Relaxed structures from a DFT study of Re substituting for Mo at the Σ9 (114)[1-10] symmetric tilt grain boundary in bcc Mo; one Re atom per 0.21 nm² of boundary, pulled along its normal at 0 K with the lateral lattice held, 36-site bicrystal 4.5 Å across at its narrowest with boundaries 14 Å apart

They can include metastable forms, forms that only their symmetry keeps from distorting, and reference structures, such as a clean host or a free molecule. Many lattices were held, and may come from another functional. Learned potentials proposed many of the starting structures, and made any amorphous part.

A periodic cell (34 Mo and 2 Re atoms), relaxed in r2SCAN with the lattice held, which leaves a tensile stress of 1.4 GPa along z:
36
Lattice="4.4621 0 0 -2.2311 4.7328 0 0 0 27.332" pbc="T T T"
Re 1.114 3.681 0.103
Mo 1.115 1.055 0.224
Mo -1.119 3.149 1.463
Mo 3.343 0.585 2.086
Mo 1.111 2.624 2.871
Mo 1.112 0.033 3.561
Mo 3.343 2.113 4.36
Mo 1.112 4.238 5.064
Mo 1.112 1.601 5.835
Mo -1.12 3.716 6.546
Mo 3.343 1.071 7.347
Mo 1.112 3.187 8.053
Mo 1.112 0.553 8.819
Mo -1.119 2.675 9.533
Mo 3.343 0.019 10.329
Mo 1.114 2.16 11.024
Mo -1.118 4.195 11.775
Mo 3.343 1.639 12.431
Re 1.111 1.053 13.769
Mo 1.112 3.679 13.891
Mo 3.343 1.585 15.129
Mo -1.119 4.149 15.752
Mo 1.113 2.109 16.537
Mo 1.113 4.701 17.227
Mo -1.118 2.621 18.026
Mo 1.113 0.496 18.73
Mo 1.113 3.133 19.501
Mo 3.344 1.018 20.213
Mo -1.118 3.662 21.013
Mo 1.113 1.547 21.719
Mo 1.112 4.181 22.485
Mo 3.344 2.059 23.199
Mo -1.119 4.715 23.995
Mo 1.111 2.574 24.689
Mo 3.343 0.539 25.441
Mo -1.119 3.095 26.097

A periodic cell (34 Mo and 2 Re atoms), relaxed in r2SCAN with the lattice held, which leaves a tensile stress of 11.6 GPa along z:
36
Lattice="4.4621 0 0 -2.2311 4.7328 0 0 0 28.152" pbc="T T T"
Re 1.111 3.652 0.085
Mo 1.111 1.054 0.444
Mo -1.12 3.163 1.512
Mo 3.343 0.583 2.15
Mo 1.111 2.639 2.965
Mo 1.112 0.04 3.685
Mo 3.343 2.133 4.493
Mo 1.112 4.262 5.211
Mo 1.113 1.628 6.004
Mo -1.119 3.745 6.738
Mo 3.344 1.104 7.555
Mo 1.112 3.224 8.274
Mo 1.113 0.596 9.054
Mo -1.118 2.725 9.801
Mo 3.345 0.072 10.602
Mo 1.116 2.202 11.333
Mo -1.116 4.254 12.069
Mo 3.346 1.671 12.782
Re 1.114 1.075 14.161
Mo 1.115 3.672 14.522
Mo 3.346 1.563 15.588
Mo -1.118 4.143 16.226
Mo 1.114 2.087 17.041
Mo 1.113 4.686 17.761
Mo -1.118 2.593 18.569
Mo 1.113 0.464 19.287
Mo 1.113 3.099 20.08
Mo 3.344 0.981 20.814
Mo -1.119 3.622 21.631
Mo 1.112 1.502 22.351
Mo 1.111 4.129 23.13
Mo 3.342 2.001 23.877
Mo -1.121 4.654 24.678
Mo 1.109 2.524 25.409
Mo 3.341 0.472 26.145
Mo -1.121 3.055 26.858

A periodic cell (34 Mo and 2 Re atoms), relaxed in r2SCAN with the lattice held, which leaves a tensile stress of 20.0 GPa along z:
36
Lattice="4.4621 0 0 -2.2311 4.7328 0 0 0 28.9719" pbc="T T T"
Re 1.111 3.617 0.081
Mo 1.108 1.051 0.581
Mo -1.12 3.153 1.565
Mo 3.344 0.569 2.232
Mo 1.113 2.635 3.064
Mo 1.114 0.035 3.811
Mo 3.345 2.14 4.629
Mo 1.115 4.27 5.362
Mo 1.115 1.639 6.176
Mo -1.116 3.761 6.928
Mo 3.346 1.124 7.763
Mo 1.115 3.251 8.498
Mo 1.116 0.629 9.295
Mo -1.115 2.764 10.066
Mo 3.348 0.114 10.883
Mo 1.118 2.239 11.634
Mo -1.113 4.313 12.379
Mo 3.349 1.713 13.132
Re 1.117 1.12 14.567
Mo 1.119 3.686 15.064
Mo 3.347 1.585 16.051
Mo -1.117 4.168 16.717
Mo 1.115 2.102 17.55
Mo 1.114 4.702 18.296
Mo -1.117 2.597 19.115
Mo 1.114 0.467 19.848
Mo 1.113 3.099 20.662
Mo 3.344 0.977 21.414
Mo -1.118 3.613 22.249
Mo 1.113 1.486 22.984
Mo 1.112 4.109 23.781
Mo 3.343 1.974 24.552
Mo -1.12 4.624 25.369
Mo 1.11 2.499 26.119
Mo 3.342 0.425 26.864
Mo -1.121 3.025 27.618

A periodic cell (34 Mo and 2 Re atoms), relaxed in r2SCAN with the lattice held, which leaves a tensile stress of 26.4 GPa along z:
36
Lattice="4.4621 0 0 -2.2311 4.7328 0 0 0 29.7919" pbc="T T T"
Re 1.113 3.554 0.079
Mo 1.111 1.029 0.707
Mo -1.116 3.125 1.614
Mo 3.347 0.543 2.319
Mo 1.116 2.617 3.166
Mo 1.116 0.022 3.943
Mo 3.348 2.138 4.766
Mo 1.117 4.27 5.516
Mo 1.118 1.641 6.347
Mo -1.113 3.768 7.119
Mo 3.349 1.137 7.967
Mo 1.118 3.271 8.718
Mo 1.119 0.655 9.531
Mo -1.112 2.798 10.322
Mo 3.351 0.151 11.162
Mo 1.12 2.281 11.924
Mo -1.111 4.379 12.685
Mo 3.352 1.776 13.479
Re 1.119 1.186 14.975
Mo 1.12 3.711 15.604
Mo 3.348 1.614 16.51
Mo -1.115 4.197 17.216
Mo 1.115 2.123 18.062
Mo 1.115 4.717 18.84
Mo -1.116 2.602 19.663
Mo 1.114 0.469 20.412
Mo 1.114 3.099 21.244
Mo 3.345 0.972 22.015
Mo -1.117 3.603 22.863
Mo 1.114 1.469 23.614
Mo 1.113 4.086 24.428
Mo 3.344 1.942 25.218
Mo -1.119 4.59 26.057
Mo 1.112 2.46 26.82
Mo 3.342 0.361 27.582
Mo -1.12 2.965 28.375

A periodic cell (34 Mo and 2 Re atoms), relaxed in r2SCAN with the lattice held, which leaves a tensile stress of 30.8 GPa along z:
36
Lattice="4.4621 0 0 -2.2311 4.7328 0 0 0 30.6119" pbc="T T T"
Re 1.118 3.459 0.091
Mo 1.119 0.999 0.856
Mo -1.111 3.089 1.664
Mo 3.351 0.504 2.426
Mo 1.121 2.585 3.277
Mo -1.111 4.728 4.094
Mo 3.352 2.125 4.909
Mo 1.121 4.258 5.68
Mo 1.121 1.635 6.52
Mo -1.11 3.765 7.317
Mo 3.352 1.142 8.167
Mo 1.121 3.281 8.935
Mo 1.121 0.672 9.761
Mo -1.11 2.822 10.569
Mo 3.353 0.179 11.433
Mo 1.122 2.321 12.208
Mo -1.108 4.445 12.978
Mo 3.354 1.855 13.821
Re 1.122 1.274 15.396
Mo 1.122 3.734 16.161
Mo 3.352 1.645 16.971
Mo -1.111 4.229 17.732
Mo 1.119 2.148 18.582
Mo 3.351 0.006 19.399
Mo -1.112 2.609 20.215
Mo 1.119 0.475 20.986
Mo 1.119 3.099 21.825
Mo 3.35 0.969 22.622
Mo -1.112 3.592 23.473
Mo 1.119 1.453 24.241
Mo 1.119 4.061 25.067
Mo 3.35 1.912 25.875
Mo -1.113 4.554 26.739
Mo 1.118 2.413 27.514
Mo 3.348 0.289 28.283
Mo -1.114 2.878 29.126

A periodic cell (34 Mo and 2 Re atoms), relaxed in r2SCAN with the lattice held, which leaves a tensile stress of 32.1 GPa along z:
36
Lattice="4.4621 0 0 -2.2311 4.7328 0 0 0 31.0219" pbc="T T T"
Re 1.119 3.4 0.129
Mo 1.121 0.986 0.955
Mo -1.111 3.067 1.688
Mo 3.351 0.476 2.499
Mo 1.121 2.56 3.345
Mo -1.11 4.702 4.182
Mo 3.352 2.109 4.985
Mo 1.12 4.24 5.774
Mo 1.12 1.622 6.609
Mo -1.11 3.752 7.422
Mo 3.352 1.134 8.265
Mo 1.121 3.272 9.048
Mo 1.121 0.67 9.871
Mo -1.11 2.82 10.69
Mo 3.353 0.18 11.56
Mo 1.123 2.326 12.35
Mo -1.108 4.456 13.099
Mo 3.354 1.895 13.977
Re 1.122 1.331 15.636
Mo 1.121 3.747 16.462
Mo 3.352 1.665 17.198
Mo -1.11 4.256 18.007
Mo 1.121 2.172 18.853
Mo 3.352 0.031 19.689
Mo -1.111 2.624 20.493
Mo 1.12 0.493 21.282
Mo 1.12 3.111 22.117
Mo 3.351 0.982 22.929
Mo -1.111 3.6 23.773
Mo 1.12 1.463 24.557
Mo 1.12 4.064 25.378
Mo 3.351 1.914 26.198
Mo -1.112 4.555 27.068
Mo 1.118 2.409 27.858
Mo 3.349 0.28 28.606
Mo -1.114 2.838 29.485

A periodic cell (34 Mo and 2 Re atoms), relaxed in PBEsol with the lattice held, which leaves a tensile stress of 1.2 GPa along z:
36
Lattice="4.4291 0 0 -2.2146 4.6978 0 0 0 27.1301" pbc="T T T"
Mo 1.109 1.039 0.111
Re 1.108 3.675 0.106
Mo -1.107 3.096 1.444
Mo 3.322 0.558 2.097
Mo 1.106 2.575 2.834
Mo 1.107 0.002 3.537
Mo 3.322 2.07 4.321
Mo 1.108 4.175 5.028
Mo 1.108 1.561 5.785
Mo -1.107 3.659 6.494
Mo 3.322 1.035 7.285
Mo 1.107 3.133 7.993
Mo 1.107 0.518 8.75
Mo -1.107 2.623 9.457
Mo 1.107 4.692 10.241
Mo 1.108 2.119 10.945
Mo -1.108 4.135 11.681
Mo 3.321 1.597 12.335
Re 1.106 1.016 13.671
Mo 1.105 3.651 13.676
Mo 3.321 1.595 15.009
Mo -1.108 4.133 15.662
Mo 1.108 2.116 16.398
Mo 1.107 4.689 17.102
Mo -1.108 2.621 17.887
Mo 1.107 0.516 18.593
Mo 1.107 3.13 19.35
Mo 3.322 1.032 20.059
Mo -1.108 3.656 20.85
Mo 1.107 1.558 21.558
Mo 1.107 4.172 22.315
Mo 3.321 2.067 23.022
Mo -1.107 4.697 23.806
Mo 1.106 2.572 24.51
Mo 3.322 0.555 25.245
Mo -1.107 3.094 25.9

A periodic cell (34 Mo and 2 Re atoms), relaxed in PBEsol with the lattice held, which leaves a tensile stress of 11.8 GPa along z:
36
Lattice="4.4291 0 0 -2.2146 4.6978 0 0 0 27.944" pbc="T T T"
Re 1.098 3.646 0.124
Mo -1.118 3.06 1.495
Mo 3.311 0.501 2.206
Mo 1.095 2.541 2.925
Mo -1.118 4.659 3.667
Mo 3.312 2.034 4.457
Mo 1.097 4.15 5.197
Mo 1.098 1.55 5.967
Mo -1.117 3.655 6.689
Mo 3.312 1.039 7.505
Mo 1.097 3.145 8.227
Mo 1.098 0.545 8.997
Mo -1.116 2.66 9.737
Mo 3.314 0.035 10.527
Mo 1.101 2.153 11.268
Mo -1.115 4.193 11.988
Mo 3.315 1.633 12.699
Re 1.1 1.047 14.07
Mo 1.102 3.655 14.371
Mo 3.315 1.586 15.476
Mo -1.114 4.142 16.137
Mo 1.101 2.11 16.917
Mo 1.101 4.695 17.642
Mo -1.113 2.618 18.433
Mo 1.101 0.514 19.155
Mo 1.101 3.131 19.938
Mo 3.316 1.035 20.67
Mo -1.114 3.657 21.468
Mo 1.1 1.561 22.199
Mo 1.101 4.178 22.982
Mo 3.315 2.073 23.705
Mo -1.115 4.694 24.496
Mo 1.1 2.582 25.22
Mo 3.315 0.55 26
Mo -1.115 3.107 26.662
Mo 1.097 1.037 27.765

A periodic cell (34 Mo and 2 Re atoms), relaxed in PBEsol with the lattice held, which leaves a tensile stress of 20.5 GPa along z:
36
Lattice="4.4291 0 0 -2.2146 4.6978 0 0 0 28.7579" pbc="T T T"
Re 1.099 3.599 0.126
Mo -1.116 3.024 1.548
Mo 3.313 0.448 2.3
Mo 1.097 2.516 3.03
Mo -1.116 4.63 3.794
Mo 3.313 2.007 4.599
Mo 1.099 4.128 5.364
Mo 1.1 1.535 6.149
Mo -1.116 3.647 6.887
Mo 3.313 1.035 7.725
Mo 1.098 3.148 8.461
Mo 1.098 0.555 9.247
Mo -1.116 2.676 10.013
Mo 3.314 0.053 10.818
Mo 1.101 2.168 11.581
Mo -1.115 4.236 12.311
Mo 3.315 1.66 13.064
Re 1.1 1.087 14.484
Mo 1.103 3.669 14.935
Mo 3.316 1.602 15.948
Mo -1.113 4.167 16.632
Mo 1.101 2.123 17.434
Mo 3.316 0.014 18.181
Mo -1.114 2.626 18.986
Mo 1.1 0.519 19.723
Mo 1.1 3.135 20.527
Mo 3.314 1.034 21.279
Mo -1.116 3.654 22.091
Mo 1.099 1.553 22.841
Mo 1.099 4.168 23.646
Mo 3.313 2.062 24.384
Mo -1.117 4.674 25.189
Mo 1.098 2.565 25.934
Mo 3.313 0.52 26.737
Mo -1.117 3.085 27.422
Mo 1.096 1.019 28.437

A periodic cell (34 Mo and 2 Re atoms), relaxed in PBEsol with the lattice held, which leaves a tensile stress of 27.2 GPa along z:
36
Lattice="4.4291 0 0 -2.2146 4.6978 0 0 0 29.5718" pbc="T T T"
Re 1.097 3.534 0.115
Mo -1.118 2.976 1.596
Mo 3.311 0.395 2.386
Mo 1.097 2.49 3.138
Mo -1.117 4.607 3.913
Mo 3.313 1.987 4.74
Mo 1.098 4.113 5.525
Mo 1.098 1.525 6.329
Mo -1.117 3.645 7.08
Mo 3.312 1.035 7.937
Mo 1.097 3.154 8.688
Mo 1.097 0.566 9.491
Mo -1.118 2.693 10.277
Mo 3.312 0.072 11.103
Mo 1.098 2.19 11.878
Mo -1.116 4.285 12.63
Mo 3.313 1.703 13.421
Re 1.099 1.144 14.9
Mo 1.101 3.691 15.472
Mo 3.314 1.628 16.414
Mo -1.115 4.196 17.129
Mo 1.099 2.142 17.95
Mo 3.314 0.03 18.719
Mo -1.116 2.634 19.536
Mo 1.099 0.524 20.289
Mo 1.099 3.137 21.112
Mo 3.313 1.032 21.883
Mo -1.116 3.646 22.705
Mo 1.098 1.541 23.476
Mo 1.098 4.153 24.298
Mo 3.313 2.044 25.052
Mo -1.117 4.648 25.869
Mo 1.098 2.535 26.638
Mo 3.312 0.482 27.459
Mo -1.117 3.05 28.174
Mo 1.096 0.987 29.116

A periodic cell (34 Mo and 2 Re atoms), relaxed in PBEsol with the lattice held, which leaves a tensile stress of 31.9 GPa along z:
36
Lattice="4.4291 0 0 -2.2146 4.6978 0 0 0 30.3857" pbc="T T T"
Re 1.099 3.445 0.093
Mo -1.116 2.92 1.658
Mo 3.313 0.346 2.492
Mo 1.1 2.465 3.256
Mo -1.114 4.589 4.043
Mo 3.316 1.97 4.893
Mo 1.101 4.101 5.694
Mo 1.101 1.519 6.51
Mo -1.114 3.644 7.278
Mo 3.314 1.035 8.147
Mo 1.1 3.16 8.915
Mo 1.099 0.578 9.731
Mo -1.115 2.709 10.533
Mo 3.314 0.09 11.382
Mo 1.1 2.215 12.168
Mo -1.113 4.335 12.933
Mo 3.315 1.759 13.768
Re 1.101 1.236 15.33
Mo 1.1 3.728 16.021
Mo 3.314 1.668 16.875
Mo -1.115 4.237 17.638
Mo 1.1 2.178 18.476
Mo 3.315 0.06 19.272
Mo -1.115 2.65 20.091
Mo 1.1 0.539 20.865
Mo 1.101 3.148 21.702
Mo 3.315 1.039 22.496
Mo -1.115 3.643 23.313
Mo 1.099 1.535 24.107
Mo 1.1 4.144 24.944
Mo 3.315 2.032 25.718
Mo -1.114 4.622 26.537
Mo 1.1 2.504 27.333
Mo 3.314 0.445 28.172
Mo -1.115 3.013 28.935
Mo 1.1 0.953 29.788

A periodic cell (34 Mo and 2 Re atoms), relaxed in PBEsol with the lattice held, which leaves a tensile stress of 33.4 GPa along z:
36
Lattice="4.4291 0 0 -2.2146 4.6978 0 0 0 30.7926" pbc="T T T"
Re 1.1 3.391 0.071
Mo -1.112 2.892 1.705
Mo 3.316 0.334 2.569
Mo 1.102 2.46 3.326
Mo -1.112 4.588 4.12
Mo 3.318 1.969 4.98
Mo 1.103 4.1 5.79
Mo 1.103 1.522 6.606
Mo -1.112 3.646 7.385
Mo 3.317 1.039 8.254
Mo 1.102 3.163 9.034
Mo 1.101 0.586 9.85
Mo -1.114 2.717 10.659
Mo 3.316 0.098 11.519
Mo 1.103 2.226 12.315
Mo -1.112 4.352 13.07
Mo 3.315 1.795 13.934
Re 1.104 1.298 15.57
Mo 1.101 3.753 16.32
Mo 3.316 1.692 17.11
Mo -1.113 4.263 17.91
Mo 1.101 2.202 18.754
Mo 3.316 0.082 19.567
Mo -1.113 2.662 20.379
Mo 1.101 0.55 21.167
Mo 1.102 3.155 22.006
Mo 3.316 1.047 22.814
Mo -1.113 3.642 23.621
Mo 1.101 1.533 24.429
Mo 1.102 4.139 25.268
Mo 3.316 2.027 26.055
Mo -1.113 4.607 26.868
Mo 1.102 2.488 27.68
Mo 3.316 0.426 28.524
Mo -1.113 2.997 29.322
Mo 1.101 0.937 30.116

A periodic cell (34 Mo and 2 Re atoms), relaxed in PBEsol with the lattice held, which leaves a tensile stress of 33.7 GPa along z:
36
Lattice="4.4291 0 0 -2.2146 4.6978 0 0 0 30.9961" pbc="T T T"
Re 1.101 3.356 0.035
Mo -1.115 2.879 1.745
Mo 3.313 0.346 2.626
Mo 1.1 2.468 3.364
Mo -1.114 4.598 4.168
Mo 3.316 1.977 5.031
Mo 1.101 4.106 5.845
Mo 1.101 1.532 6.655
Mo -1.113 3.654 7.441
Mo 3.315 1.047 8.309
Mo 1.101 3.168 9.095
Mo 1.101 0.594 9.905
Mo -1.114 2.723 10.719
Mo 3.316 0.103 11.582
Mo 1.102 2.232 12.385
Mo -1.111 4.356 13.126
Mo 3.318 1.819 14.004
Re 1.104 1.336 15.704
Mo 1.103 3.767 16.479
Mo 3.317 1.706 17.227
Mo -1.111 4.28 18.05
Mo 1.104 2.217 18.896
Mo 3.318 0.097 19.716
Mo -1.111 2.67 20.519
Mo 1.104 0.558 21.316
Mo 1.105 3.161 22.154
Mo 3.319 1.051 22.969
Mo -1.11 3.642 23.767
Mo 1.104 1.533 24.582
Mo 1.105 4.135 25.42
Mo 3.32 2.023 26.217
Mo -1.11 4.596 27.021
Mo 1.105 2.475 27.841
Mo 3.32 0.412 28.686
Mo -1.109 2.987 29.513
Mo 1.107 0.926 30.255

A periodic cell (34 Mo and 2 Re atoms), relaxed in RPBE with the lattice held, which leaves a tensile stress of 1.0 GPa along z:
36
Lattice="4.4933 0 0 -2.2466 4.7659 0 0 0 27.5231" pbc="T T T"
Re 1.123 3.719 0.107
Mo 1.123 1.066 0.161
Mo -1.125 3.15 1.469
Mo 3.368 0.571 2.118
Mo 1.12 2.62 2.885
Mo 1.121 0.011 3.587
Mo 3.368 2.107 4.389
Mo 1.121 4.244 5.101
Mo 1.122 1.591 5.873
Mo -1.125 3.719 6.589
Mo 3.369 1.057 7.394
Mo 1.122 3.186 8.108
Mo 1.122 0.534 8.878
Mo -1.125 2.67 9.594
Mo 1.122 4.764 10.394
Mo 1.124 2.155 11.1
Mo -1.124 4.202 11.852
Mo 3.369 1.624 12.514
Re 1.121 1.034 13.868
Mo 1.12 3.689 13.924
Mo 3.369 1.603 15.23
Mo -1.124 4.183 15.879
Mo 1.123 2.133 16.646
Mo 1.122 4.741 17.348
Mo -1.124 2.646 18.15
Mo 1.122 0.509 18.862
Mo 1.122 3.162 19.635
Mo 3.369 1.033 20.35
Mo -1.125 3.696 21.156
Mo 1.122 1.567 21.869
Mo 1.122 4.219 22.64
Mo 3.368 2.083 23.356
Mo -1.125 4.755 24.155
Mo 1.121 2.598 24.862
Mo 3.369 0.552 25.613
Mo -1.124 3.129 26.276

A periodic cell (34 Mo and 2 Re atoms), relaxed in RPBE with the lattice held, which leaves a tensile stress of 10.4 GPa along z:
36
Lattice="4.4933 0 0 -2.2466 4.7659 0 0 0 28.3488" pbc="T T T"
Re 1.118 3.693 0.086
Mo 1.119 1.072 0.425
Mo -1.129 3.176 1.517
Mo 3.365 0.58 2.174
Mo 1.118 2.648 2.979
Mo 1.118 0.03 3.707
Mo 3.365 2.14 4.519
Mo 1.118 4.282 5.245
Mo 1.118 1.631 6.041
Mo -1.129 3.761 6.779
Mo 3.365 1.102 7.601
Mo 1.118 3.235 8.329
Mo 1.118 0.59 9.113
Mo -1.128 2.732 9.864
Mo 3.366 0.062 10.666
Mo 1.121 2.205 11.412
Mo -1.127 4.268 12.144
Mo 3.366 1.661 12.867
Re 1.121 1.057 14.26
Mo 1.125 3.679 14.602
Mo 3.37 1.573 15.692
Mo -1.124 4.171 16.349
Mo 1.123 2.103 17.155
Mo 1.123 4.721 17.883
Mo -1.125 2.611 18.695
Mo 1.122 0.47 19.421
Mo 1.121 3.121 20.217
Mo 3.368 0.99 20.955
Mo -1.126 3.65 21.777
Mo 1.121 1.517 22.505
Mo 1.12 4.161 23.289
Mo 3.366 2.02 24.04
Mo -1.128 4.689 24.841
Mo 1.117 2.546 25.587
Mo 3.364 0.483 26.32
Mo -1.129 3.09 27.042

A periodic cell (34 Mo and 2 Re atoms), relaxed in RPBE with the lattice held, which leaves a tensile stress of 18.1 GPa along z:
36
Lattice="4.4933 0 0 -2.2466 4.7659 0 0 0 29.1745" pbc="T T T"
Re 1.12 3.651 0.081
Mo 1.118 1.061 0.554
Mo -1.126 3.159 1.568
Mo 3.369 0.56 2.25
Mo 1.122 2.638 3.078
Mo 1.122 0.019 3.831
Mo 3.37 2.139 4.655
Mo 1.124 4.283 5.397
Mo 1.124 1.633 6.214
Mo -1.122 3.769 6.971
Mo 3.371 1.114 7.811
Mo 1.125 3.254 8.554
Mo 1.125 0.614 9.357
Mo -1.121 2.763 10.132
Mo 3.373 0.095 10.95
Mo 1.128 2.233 11.714
Mo -1.119 4.318 12.46
Mo 3.374 1.695 13.222
Re 1.127 1.094 14.668
Mo 1.129 3.684 15.143
Mo 3.373 1.585 16.155
Mo -1.121 4.185 16.836
Mo 1.125 2.106 17.665
Mo 1.125 4.725 18.418
Mo -1.122 2.605 19.242
Mo 1.124 0.461 19.984
Mo 1.123 3.111 20.801
Mo 3.37 0.975 21.558
Mo -1.124 3.631 22.398
Mo 1.123 1.49 23.141
Mo 1.122 4.13 23.944
Mo 3.368 1.982 24.72
Mo -1.126 4.65 25.537
Mo 1.12 2.511 26.302
Mo 3.367 0.426 27.047
Mo -1.127 3.049 27.809

A periodic cell (34 Mo and 2 Re atoms), relaxed in RPBE with the lattice held, which leaves a tensile stress of 24.0 GPa along z:
36
Lattice="4.4933 0 0 -2.2466 4.7659 0 0 0 30.0002" pbc="T T T"
Re 1.118 3.594 0.085
Mo 1.116 1.044 0.683
Mo -1.127 3.136 1.621
Mo 3.367 0.537 2.336
Mo 1.121 2.623 3.185
Mo 1.121 0.008 3.965
Mo 3.368 2.137 4.796
Mo 1.123 4.283 5.554
Mo 1.123 1.636 6.39
Mo -1.123 3.776 7.166
Mo 3.37 1.125 8.021
Mo 1.124 3.273 8.778
Mo 1.124 0.638 9.6
Mo -1.122 2.793 10.394
Mo 3.373 0.127 11.236
Mo 1.127 2.27 12.011
Mo -1.119 4.379 12.777
Mo 3.375 1.752 13.577
Re 1.127 1.153 15.084
Mo 1.128 3.703 15.683
Mo 3.371 1.611 16.622
Mo -1.124 4.21 17.336
Mo 1.123 2.124 18.184
Mo 1.122 4.739 18.964
Mo -1.125 2.61 19.797
Mo 1.121 0.464 20.553
Mo 1.121 3.111 21.39
Mo 3.367 0.97 22.165
Mo -1.126 3.622 23.021
Mo 1.12 1.474 23.779
Mo 1.119 4.109 24.601
Mo 3.366 1.953 25.394
Mo -1.128 4.62 26.236
Mo 1.117 2.477 27.011
Mo 3.364 0.369 27.777
Mo -1.13 2.995 28.577

A periodic cell (34 Mo and 2 Re atoms), relaxed in RPBE with the lattice held, which leaves a tensile stress of 28.0 GPa along z:
36
Lattice="4.4933 0 0 -2.2466 4.7659 0 0 0 30.8259" pbc="T T T"
Re 1.116 3.512 0.098
Mo 1.116 1.025 0.83
Mo -1.129 3.11 1.669
Mo 3.365 0.509 2.437
Mo 1.119 2.599 3.295
Mo -1.128 4.754 4.109
Mo 3.366 2.131 4.937
Mo 1.119 4.277 5.715
Mo 1.119 1.634 6.562
Mo -1.127 3.778 7.361
Mo 3.366 1.134 8.22
Mo 1.12 3.286 8.994
Mo 1.12 0.659 9.83
Mo -1.126 2.82 10.64
Mo 3.368 0.154 11.508
Mo 1.123 2.308 12.291
Mo -1.123 4.442 13.071
Mo 3.37 1.829 13.918
Re 1.123 1.242 15.511
Mo 1.123 3.729 16.243
Mo 3.368 1.644 17.081
Mo -1.126 4.244 17.85
Mo 1.12 2.154 18.708
Mo 1.121 4.765 19.523
Mo -1.126 2.623 20.35
Mo 1.12 0.476 21.128
Mo 1.12 3.119 21.975
Mo 3.367 0.975 22.774
Mo -1.127 3.62 23.632
Mo 1.12 1.467 24.407
Mo 1.119 4.095 25.243
Mo 3.366 1.934 26.053
Mo -1.129 4.599 26.921
Mo 1.117 2.446 27.705
Mo 3.363 0.311 28.484
Mo -1.131 2.925 29.332

A periodic cell (34 Mo and 2 Re atoms), relaxed in RPBE with the lattice held, which leaves a tensile stress of 29.1 GPa along z:
36
Lattice="4.4933 0 0 -2.2466 4.7659 0 0 0 31.2387" pbc="T T T"
Re 1.121 3.448 0.144
Mo 1.123 1.005 0.931
Mo -1.124 3.084 1.695
Mo 3.37 0.477 2.508
Mo 1.124 2.568 3.366
Mo -1.123 4.723 4.198
Mo 3.371 2.11 5.012
Mo 1.124 4.253 5.81
Mo 1.124 1.616 6.652
Mo -1.122 3.759 7.466
Mo 3.371 1.12 8.316
Mo 1.125 3.27 9.105
Mo 1.125 0.649 9.937
Mo -1.122 2.81 10.759
Mo 3.372 0.146 11.634
Mo 1.126 2.305 12.432
Mo -1.12 4.446 13.19
Mo 3.373 1.864 14.071
Re 1.126 1.305 15.765
Mo 1.125 3.747 16.557
Mo 3.371 1.668 17.315
Mo -1.123 4.276 18.132
Mo 1.123 2.185 18.988
Mo 3.37 0.031 19.821
Mo -1.124 2.643 20.635
Mo 1.123 0.5 21.432
Mo 1.123 3.138 22.273
Mo 3.368 0.994 23.088
Mo -1.125 3.633 23.937
Mo 1.122 1.483 24.728
Mo 1.122 4.103 25.558
Mo 3.368 1.942 26.381
Mo -1.126 4.607 27.255
Mo 1.12 2.447 28.053
Mo 3.366 0.307 28.811
Mo -1.127 2.889 29.693
